Relaxed point defects in ZrSc3C3 (I4132)

Each is one defect in a periodic cell, named by the atoms that it adds and removes. Nearby atoms may have rearranged, and its site needn't be the most stable one. Unless it was free, the lattice is the bulk crystal's, which may come from another functional.

One interstitial H atom (C24HSc24Zr8, net moment 7 μB), relaxed in r2SCAN with the lattice free:
57
Lattice="-9.4399 -0.0019 0.0019 -0.0019 -9.4399 -0.0019 -0.0019 0.0019 9.4399" pbc="T T T"
Sc -1.178 -3.426 1.056
Sc -8.26 -1.304 1.062
Sc -1.299 -8.379 1.17
C -3.541 -8.241 1.153
C -5.898 -5.923 1.156
Sc -8.142 -5.784 1.179
C -3.521 -3.56 1.176
C -8.278 -3.544 1.198
Zr -5.896 -3.543 1.172
C -5.919 -1.161 1.174
Zr -3.537 -1.183 1.176
C -1.16 -1.183 1.192
Sc -5.779 -8.259 1.273
Sc -3.654 -5.9 1.295
Sc -3.657 -3.542 3.419
Sc -5.781 -1.178 3.416
C -5.917 -8.281 3.535
Zr -3.543 -8.264 3.535
C -1.157 -8.262 3.512
C -8.275 -5.903 3.52
Zr -5.899 -5.908 3.536
C -3.517 -5.882 3.535
Sc -8.139 -3.661 3.538
Sc -1.294 -1.063 3.535
C -5.898 -3.521 3.559
C -3.537 -1.199 3.553
Sc -8.254 -8.147 3.656
Sc -1.177 -6.021 3.652
Sc -5.895 -8.143 5.798
Sc -3.536 -6.018 5.776
C -8.237 -8.285 5.899
C -3.559 -8.262 5.914
Zr -1.179 -8.261 5.899
Zr -8.259 -5.903 5.896
C -5.876 -5.905 5.918
C -1.195 -5.885 5.895
Sc -6.015 -3.663 5.901
C -8.259 -3.527 5.88
C -1.178 -1.203 5.875
Sc -3.418 -1.066 5.894
Sc -1.061 -3.543 6.015
Sc -8.378 -1.186 6.013
Sc -8.357 -8.267 8.136
Sc -1.059 -5.906 8.139
C -5.88 -3.542 8.238
C -3.561 -1.179 8.234
Sc -3.442 -8.381 8.251
H -5.9 -8.262 8.255
C -1.18 -8.243 8.273
C -8.256 -5.925 8.279
Sc -6.019 -5.805 8.26
C -1.201 -3.563 8.255
Zr -8.254 -3.543 8.256
C -8.239 -1.163 8.257
Zr -1.179 -1.177 8.257
Sc -3.544 -3.421 8.372
Sc -5.902 -1.28 8.376
